Relaxed structures from a DFT study of an O vacancy near the interface of amorphous HfO2 on monolayer WSe2

They can include metastable forms and reference structures, such as a clean host or a free molecule. Learned potentials proposed many of the starting structures, and made any amorphous part.

A periodic cell (H8Hf50O103Se32W16), relaxed in HSE06+D3(BJ):
209
Lattice="13.1978 0 0 0 11.4296 0 0 0 20.1295" pbc="T T T"
Se 8.679 6.448 1.549
Se 2.048 0.7 1.641
Se 5.34 0.729 1.623
Se 8.686 0.71 1.56
Se 11.985 0.711 1.6
Se 3.681 3.537 1.627
Se 0.418 3.561 1.599
Se 7.002 3.558 1.551
Se 10.348 3.557 1.56
Se 2.052 6.433 1.621
Se 5.313 6.425 1.577
Se 11.986 6.423 1.588
Se 0.421 9.287 1.613
Se 3.67 9.325 1.637
Se 7.029 9.308 1.584
Se 10.343 9.298 1.581
W 8.679 2.623 3.198
W 3.689 5.459 3.247
W 7.017 5.478 3.179
W 10.322 5.469 3.205
W 8.681 8.346 3.213
W 11.965 8.326 3.248
W 5.355 8.355 3.211
W 7.035 11.211 3.228
W 10.323 11.196 3.239
W 2.043 2.603 3.283
W 5.367 2.639 3.253
W 11.962 2.616 3.25
W 0.403 5.466 3.254
W 2.06 8.336 3.278
W 0.407 11.18 3.286
W 3.706 11.199 3.296
Se 7.055 3.598 4.846
Se 5.373 6.435 4.824
Se 8.662 6.424 4.835
Se 2.05 0.705 4.949
Se 5.405 0.741 4.914
Se 8.677 0.737 4.879
Se 11.947 0.718 4.916
Se 0.39 3.575 4.92
Se 3.698 3.565 4.909
Se 10.298 3.582 4.873
Se 2.041 6.417 4.901
Se 11.941 6.417 4.897
Se 0.4 9.267 4.928
Se 3.732 9.275 4.92
Se 7.022 9.291 4.863
Se 10.311 9.287 4.893
H 2.922 5.654 7.052
H 5.874 6.608 7.061
O 5.452 3.418 7.295
H 8.487 7.061 7.34
H 0.364 0.302 7.527
O 3.543 5.995 7.702
O 0.12 10.807 7.67
O 0.934 2.067 7.789
O 10.939 2.548 7.833
O 6.163 6.274 7.919
O 8.393 7.74 8.017
Hf 5.961 1.711 8.116
O 2.929 9.327 8.081
O 4.031 0.945 8.274
O 7.97 1.327 8.457
O 13.074 5.007 8.53
O 1.029 7.672 8.508
Hf 12.67 3.118 8.644
Hf 5.009 4.686 8.764
O 11.912 8.641 8.92
O 10.659 6.384 9.034
Hf 2.996 7.518 9.032
O 6.024 11.136 8.98
Hf 2.399 1.856 9.082
Hf 0.636 9.637 9.11
O 3.229 3.715 9.266
Hf 9.998 8.246 9.345
O 5.043 8.498 9.323
Hf 4.075 10.432 9.27
Hf 9.903 2.024 9.359
Hf 12.725 6.688 9.54
Hf 6.827 7.473 9.504
O 8.757 3.746 9.642
O 5.829 2.882 9.731
O 9.874 11.233 9.741
O 2.075 11.315 9.676
O 8.117 9.193 9.893
Hf 7.805 11.221 9.906
O 11.812 1.363 10.17
O 6.454 5.475 10.219
O 4.032 6.043 10.214
O 0.871 2.949 10.255
O 11.283 3.646 10.373
O 2.32 8.984 10.5
Hf 9.912 5.187 10.614
O 1.58 6.26 10.592
O 8.796 7.03 10.763
O 13.109 10.631 10.902
Hf 2.31 4.448 10.989
O 8.349 1.447 11.086
O 3.051 1.734 11.136
Hf 7.291 3.319 11.071
O 13.126 8.067 11.158
O 10.483 8.97 11.254
Hf 11.21 11.14 11.308
O 11.573 6.104 11.378
O 4.243 10.691 11.369
O 6.376 7.83 11.598
O 7.044 10.477 11.711
Hf 12.638 2.706 11.804
Hf 1.764 11.189 11.753
Hf 5.196 6.062 11.915
O 8.838 4.367 12.143
Hf 1.738 7.803 12.068
Hf 8.429 8.774 12.102
O 6.279 1.897 12.321
O 0.865 4.279 12.413
O 3.734 4.655 12.373
Hf 4.402 1.226 12.468
O 3.81 7.778 12.451
O 11.211 1.322 12.593
O 6.313 4.448 12.561
Hf 11.723 7.678 12.638
Hf 5.251 9.328 12.631
O 0.738 1.289 12.691
O 9.33 10.642 12.865
O 1.437 9.591 13.048
Hf 7.639 0.509 13.15
O 2.945 0.179 13.41
O 11.821 3.72 13.386
O 0.464 7.157 13.568
O 9.743 8.113 13.633
O 11.947 9.575 13.57
O 5.586 11.264 13.626
O 7.106 8.898 13.741
O 8.557 2.236 13.771
O 3.691 2.485 13.957
Hf 7.86 4.231 13.97
O 11.463 6.224 14.143
O 5.212 6.304 14.107
Hf 10.537 2.402 14.215
Hf 0.059 5.078 14.19
O 7.989 6.224 14.205
Hf 4.299 4.353 14.435
Hf 1.889 1.585 14.478
O 2.675 5.579 14.63
O 4.729 8.983 14.655
Hf 10.277 9.961 14.751
O 0.709 3.186 14.9
Hf 0.443 9.495 14.854
O 10.503 0.573 15.07
O 6.247 3.849 15.092
O 7.686 11.374 15.121
O 9.582 4.162 15.151
Hf 9.798 6.576 15.181
Hf 6.653 7.535 15.178
Hf 3.463 7.261 15.334
O 1.231 11.255 15.403
Hf 5.585 10.712 15.574
O 1.871 8.457 15.805
O 12.011 10.114 16.015
O 11.476 2.575 16.091
O 13.081 5.199 16.245
O 2.282 2.02 16.483
O 4.178 3.877 16.485
O 8.099 7.04 16.512
O 5.186 7.108 16.471
O 6.617 9.358 16.629
O 6.033 1.034 16.686
O 3.966 11.012 16.825
O 8.085 2.745 16.94
Hf 0.186 3.196 16.938
O 9.694 10.521 16.854
Hf 11.422 0.516 16.978
Hf 8.255 0.665 17
O 10.214 5.708 17.008
Hf 6.154 3.346 17.082
O 2.947 6.58 17.147
Hf 10.012 3.62 17.248
O 12.69 7.896 17.215
Hf 1.929 0.093 17.408
O 0.071 1.14 17.54
Hf 10.886 8.883 17.671
O 9.962 1.529 17.895
Hf 1.612 7.904 17.936
O 6.311 5.029 18.011
Hf 12.272 6.015 18.032
Hf 3.188 3.079 18.081
O 11.822 3.982 18.208
Hf 4.844 6.421 18.297
O 1.388 9.88 18.304
Hf 5.029 0.451 18.444
O 1.389 3.717 18.386
Hf 8.702 6.668 18.368
O 8.912 8.699 18.607
Hf 6.974 9.344 18.614
O 11.689 10.551 18.632
O 7.314 11.404 18.591
O 5.169 2.508 18.663
O 3.066 1.078 18.79
O 10.75 7.16 18.847
O 8.979 4.604 18.898
O 6.646 7.383 18.949
H 12.626 10.448 18.862
O 0.71 6.526 19.013
O 3.553 7.987 19.039
O 3.631 4.928 19.132
H 2.726 5.269 19.232
O 5.196 10.069 19.232
H 3.979 8.838 19.27
H 8.303 4.149 19.407

A periodic cell (H16Hf100O207Se64W32, charge +2), relaxed in HSE06+D3(BJ):
419
Lattice="13.1978 11.4296 0 -13.1978 11.4296 0 0 0 20.1295" pbc="T T T"
Se -2.901 3.518 1.548
Se -4.581 6.411 1.546
Se 8.625 12.104 1.54
Se 6.949 14.957 1.537
Se 0.375 3.522 1.592
Se 3.64 3.501 1.645
Se -1.261 6.384 1.579
Se 2.008 6.386 1.624
Se 5.266 6.37 1.606
Se 0.371 9.246 1.61
Se 6.982 9.243 1.588
Se 10.283 9.247 1.565
Se -9.568 9.297 1.628
Se -6.22 9.287 1.596
Se -2.904 9.263 1.588
Se 3.629 9.275 1.645
Se -11.192 12.096 1.632
Se -7.9 12.135 1.641
Se -4.564 12.102 1.579
Se -1.268 12.097 1.605
Se 1.989 12.088 1.635
Se 5.285 12.138 1.618
Se 11.938 12.103 1.576
Se -6.251 14.946 1.587
Se -2.901 14.94 1.577
Se 0.361 14.939 1.588
Se 3.625 14.926 1.617
Se -4.592 17.806 1.57
Se -1.289 17.813 1.556
Se 1.99 17.827 1.584
Se 5.263 17.831 1.574
Se 0.372 20.685 1.587
W -1.287 2.573 3.233
W -6.239 5.44 3.173
W -2.929 5.428 3.192
W 0.35 5.426 3.249
W -7.895 8.321 3.212
W -4.571 8.31 3.214
W -1.282 8.283 3.245
W 5.311 8.307 3.222
W 8.627 8.293 3.213
W -6.214 11.175 3.248
W 6.983 11.166 3.211
W 10.27 11.16 3.21
W -4.566 14.008 3.22
W 5.316 14.041 3.244
W 8.623 14.014 3.182
W -6.235 16.86 3.219
W -2.93 16.857 3.212
W 0.341 16.86 3.221
W 3.632 16.854 3.226
W -1.28 19.714 3.223
W 1.991 2.563 3.283
W 3.634 5.419 3.27
W 2.003 8.291 3.274
W -12.842 11.142 3.266
W 0.356 11.138 3.284
W -9.544 11.163 3.295
W -2.924 11.155 3.25
W 3.652 11.165 3.284
W -7.883 14.029 3.282
W -1.283 14.001 3.255
W 1.991 13.994 3.274
W 2.005 19.731 3.251
Se -4.589 6.38 4.825
Se 7.007 14.989 4.836
Se 5.312 17.824 4.817
Se -2.951 3.537 4.858
Se 0.33 3.531 4.912
Se 3.635 3.522 4.928
Se -1.312 6.372 4.89
Se 1.978 6.38 4.908
Se 5.315 6.399 4.85
Se -9.529 9.232 4.911
Se -6.228 9.247 4.873
Se -2.935 9.24 4.895
Se 0.35 9.226 4.928
Se 3.679 9.242 4.905
Se 6.978 9.256 4.864
Se 10.269 9.253 4.868
Se -11.207 12.09 4.942
Se -7.851 12.124 4.933
Se -4.566 12.122 4.899
Se -1.293 12.106 4.923
Se 2.003 12.096 4.942
Se 5.357 12.135 4.898
Se 8.626 12.125 4.857
Se 11.892 12.105 4.895
Se -6.186 14.977 4.875
Se -2.938 14.972 4.886
Se 0.344 14.98 4.905
Se 3.646 14.966 4.898
Se -4.578 17.815 4.857
Se -1.299 17.815 4.88
Se 1.981 17.81 4.872
Se 0.35 20.658 4.906
H -7.29 6.542 7.04
H 5.88 6.667 7.051
H 2.901 17.042 7.083
H 2.83 5.49 7.169
H -4.737 7.024 7.297
O 5.462 14.841 7.288
O -7.736 14.868 7.289
H -4.655 18.519 7.375
H 0.335 11.702 7.538
H -12.819 11.755 7.518
O 3.544 5.949 7.619
O 0.081 10.786 7.706
O 0.965 13.538 7.726
O 3.558 17.414 7.677
O 0.149 22.257 7.674
O 0.952 2.059 7.792
O -2.205 2.485 7.842
O -2.2 13.926 7.828
O -7.006 6.229 7.909
O 6.125 6.342 7.925
O 3.246 9.285 7.89
O -4.822 7.715 7.963
O 8.443 7.748 8.071
O -10.3 9.376 8.093
Hf 6.001 13.13 8.092
Hf -7.219 13.162 8.115
O 4.064 12.386 8.244
O -9.15 12.389 8.264
O -0.091 5.018 8.404
O 8.018 12.716 8.43
O 1.081 7.71 8.459
O -5.207 12.783 8.471
O -0.084 16.494 8.462
O 1.061 19.1 8.518
Hf -0.495 3.146 8.623
Hf -0.488 14.624 8.579
Hf 4.998 4.709 8.737
O -1.3 8.595 8.827
Hf 5.024 16.1 8.763
Hf 3.068 7.574 8.868
O -2.536 6.346 8.956
O 6.051 11.143 8.982
O -7.152 11.174 8.977
Hf 2.413 13.286 9.015
Hf 3.051 18.968 8.988
O -1.248 20.09 8.976
Hf -10.779 13.283 9.088
O -2.49 17.839 9.1
Hf 0.706 21.08 9.086
O 3.22 3.732 9.225
O -8.109 8.564 9.218
Hf 0.518 9.616 9.179
Hf 4.11 10.438 9.227
Hf -3.214 8.211 9.272
Hf -9.086 10.459 9.261
Hf -3.277 13.449 9.343
Hf 9.926 13.408 9.349
O 3.228 15.169 9.264
O 5.122 8.52 9.434
Hf -3.163 19.696 9.411
Hf -0.443 6.667 9.454
Hf -6.379 7.475 9.463
Hf 6.857 7.486 9.533
O 2.092 11.318 9.613
O 8.796 15.134 9.615
O -4.41 15.184 9.647
Hf -0.422 18.135 9.559
O -3.324 11.214 9.74
O 9.909 11.161 9.749
O -11.076 11.318 9.72
O -7.361 14.334 9.725
O 5.848 14.283 9.712
O -5.089 9.179 9.829
Hf -5.365 11.215 9.891
Hf 7.836 11.202 9.902
O 8.15 9.172 9.975
O 4.206 17.64 10.138
O 0.872 2.94 10.241
O 3.961 6.071 10.194
O 0.825 14.311 10.204
O 6.511 16.815 10.244
O -6.773 16.938 10.196
O -1.422 1.334 10.287
O 2.378 8.974 10.335
O -1.516 12.775 10.33
O -1.861 15.101 10.29
O -1.854 3.641 10.354
Hf -3.243 5.169 10.543
O 2.368 20.378 10.516
O 1.458 6.194 10.605
Hf -3.241 16.617 10.638
O 1.662 17.613 10.585
O -4.37 7.021 10.697
O -4.365 18.447 10.842
O -0.108 10.694 10.897
O -0.034 22.022 10.904
Hf 2.315 4.437 10.967
O -0.051 8.161 11.02
O 8.351 12.863 11.046
Hf -5.887 14.754 11.047
Hf 7.305 14.774 11.04
Hf 2.29 15.77 11.009
O -4.812 12.875 11.114
O -10.071 13.241 11.122
O 3.026 13.224 11.111
O -2.696 8.985 11.164
O -0.028 19.441 11.188
O -1.579 6.136 11.281
O 4.234 10.732 11.349
Hf 11.272 11.085 11.317
O -8.912 10.689 11.368
Hf -2.044 11.092 11.392
O -2.694 20.355 11.352
O -6.779 7.835 11.55
O -1.589 17.477 11.469
O 6.413 7.823 11.667
O -6.083 10.476 11.71
O 7.053 10.476 11.727
Hf 1.761 11.278 11.689
Hf -0.506 2.648 11.834
Hf -11.373 11.082 11.792
Hf -0.635 14.072 11.778
Hf 5.169 6.084 11.873
Hf 1.757 7.812 11.923
Hf 5.245 17.506 11.891
O -4.375 4.442 12.079
Hf -4.699 8.728 12.056
O -4.338 15.782 12.144
Hf 1.809 19.161 12.066
Hf 8.419 8.746 12.177
O -6.884 13.344 12.32
O 6.275 13.335 12.283
O 3.762 16.127 12.303
O 0.899 4.2 12.418
O 3.734 4.669 12.365
O 3.788 7.824 12.437
Hf 4.4 12.664 12.43
O 0.84 15.592 12.387
Hf -8.766 12.676 12.454
O -6.856 15.914 12.513
O 3.886 19.206 12.506
Hf -1.433 7.67 12.562
Hf -7.855 9.332 12.626
Hf 5.233 9.372 12.614
O 6.279 15.836 12.632
O 0.814 1.246 12.683
O 0.731 12.743 12.66
Hf -1.431 19.079 12.686
O 11.332 12.571 12.776
O -1.941 12.676 12.788
O 1.474 9.635 12.925
O -3.797 10.661 12.883
O 9.348 10.699 12.877
Hf -5.532 11.962 13.125
Hf 7.585 11.98 13.111
O 1.521 20.923 13.076
O -1.522 15.178 13.274
O -1.357 3.673 13.374
O 0.515 7.129 13.404
O -10.191 11.604 13.41
O 2.914 11.683 13.362
O -3.351 8.048 13.471
O -1.244 9.62 13.469
O 0.503 18.4 13.469
O -1.101 20.939 13.537
O -7.556 11.268 13.611
O 5.513 11.27 13.628
O 8.607 13.693 13.614
O -5.959 8.855 13.707
O 7.076 8.978 13.778
O -4.658 13.724 13.827
O 3.76 13.963 13.938
Hf -5.351 15.719 13.925
Hf 7.916 15.655 13.927
O -3.428 19.665 13.856
O 5.157 6.316 14.029
O -9.454 13.929 13.97
Hf -0.064 16.453 14.03
O -1.643 6.197 14.085
O 5.386 17.773 14.081
Hf -2.647 2.374 14.214
Hf 0.159 5.091 14.168
O -5.102 6.204 14.235
O -5.221 17.726 14.159
Hf -2.695 13.85 14.263
O -1.783 17.705 14.29
Hf 4.253 4.401 14.426
Hf 1.912 13.136 14.415
Hf 4.489 15.801 14.389
Hf -11.26 13.014 14.466
O 2.584 5.596 14.588
Hf 10.419 10.14 14.576
O 2.915 16.993 14.624
O -8.271 8.979 14.651
O 4.688 9.008 14.659
Hf 0.484 9.715 14.699
Hf -2.872 10.026 14.748
O 0.577 14.588 14.835
O 0.783 3.203 14.883
O -6.982 15.339 15.043
Hf 0.549 20.889 14.953
O -3.609 4.073 15.137
Hf 6.545 7.556 15.12
O -5.518 11.346 15.109
O 7.452 11.613 15.106
Hf -3.292 6.484 15.156
Hf 3.334 7.324 15.233
Hf -6.417 7.545 15.191
O 6.411 15.263 15.185
O -3.607 15.786 15.183
O -3.008 12.081 15.272
O 10.109 12.115 15.33
Hf -3.513 17.96 15.318
Hf 3.634 18.71 15.276
O 1.306 11.404 15.375
O -11.856 11.313 15.45
Hf -7.55 10.726 15.569
Hf 5.6 10.721 15.634
O 1.715 8.521 15.707
O 2.342 20.169 15.738
O -1.12 10.404 15.82
O 12.086 10.48 15.778
O -2.929 8.342 15.925
O -1.589 2.532 16.049
O 0.057 16.686 16.043
O -1.747 14.024 16.11
O -0.02 5.238 16.256
O 5.038 7.017 16.348
O 9.382 10.037 16.327
O 0.095 19.385 16.301
O 2.301 13.603 16.422
O 2.35 2.09 16.499
O 4.203 4.008 16.53
O 7.936 7.038 16.499
O -7.899 7.059 16.463
O 4.372 15.448 16.514
O -5.044 6.909 16.605
O 6.498 9.233 16.624
O -6.514 9.367 16.647
O -7.127 12.586 16.628
O -2.451 19.298 16.719
O -2.699 5.559 16.824
O 3.962 11.211 16.83
O -5.065 14.237 16.81
Hf 0.293 3.282 16.924
O -9.129 11.076 16.855
Hf 8.445 11.971 16.903
Hf -4.872 12.17 16.905
Hf 0.191 14.764 16.907
O -3.484 10.553 17.046
Hf 11.67 12.023 16.993
O 8.124 14.068 17.043
Hf -7.021 14.753 16.987
O 2.781 6.679 17.066
Hf -1.793 11.969 17.07
O 2.988 18.041 17.122
Hf -3.087 3.58 17.229
Hf 6.326 14.984 17.207
O -0.642 7.961 17.341
O 6.399 11.858 17.303
Hf -3.142 15.084 17.338
O -3.294 17.156 17.301
Hf -0.988 17.845 17.294
Hf -11.151 11.577 17.397
Hf 1.834 11.677 17.383
O 0.199 1.224 17.642
O 0.054 12.699 17.575
Hf 1.657 19.471 17.705
Hf 1.429 7.984 17.87
Hf -2.49 8.842 17.862
O 10.095 12.821 17.895
O -6.833 16.53 17.937
Hf 10.028 9.232 17.997
O -3.222 13.048 17.993
Hf 3.217 14.63 17.981
O -1.308 15.749 17.964
Hf 3.228 3.116 18.11
Hf -0.988 5.995 18.063
O -1.308 3.923 18.215
Hf 4.592 6.455 18.18
O 1.357 9.988 18.233
O 6.538 16.637 18.183
O 1.299 21.384 18.191
O 1.451 15.324 18.303
Hf -5.167 17.646 18.326
Hf 4.777 17.972 18.297
O 1.444 3.772 18.417
Hf -8.085 11.977 18.449
Hf -4.845 6.593 18.519
O 11.628 10.41 18.503
O 8.476 10.584 18.508
O -5.877 11.501 18.516
O 5.219 13.93 18.521
Hf 6.905 9.278 18.608
Hf -6.217 9.469 18.637
O -1.427 10.481 18.614
Hf 4.831 11.922 18.559
O -7.953 14.035 18.649
H -0.638 21.555 18.61
O 0.212 18.448 18.669
O -4.115 4.582 18.826
O -2.636 7.005 18.817
O -4.388 8.637 18.777
H -0.475 10.339 18.768
O -10.049 12.568 18.816
O 2.942 12.674 18.79
O 6.295 7.388 18.91
O 3.442 8.038 18.924
O 8.748 8.038 18.943
O 3.584 19.551 18.938
O 0.673 6.579 19.012
O -6.698 7.527 19.003
O -4.343 15.799 19.014
O 3.584 4.97 19.171
H -9.173 8.947 19.236
O 3.764 16.371 19.159
H 2.659 5.241 19.313
O -7.983 10.18 19.275
H -4.633 4.037 19.425
O 5.386 10.23 19.37
H 2.885 16.653 19.448
H 3.772 8.746 19.487
H -4.845 15.202 19.577
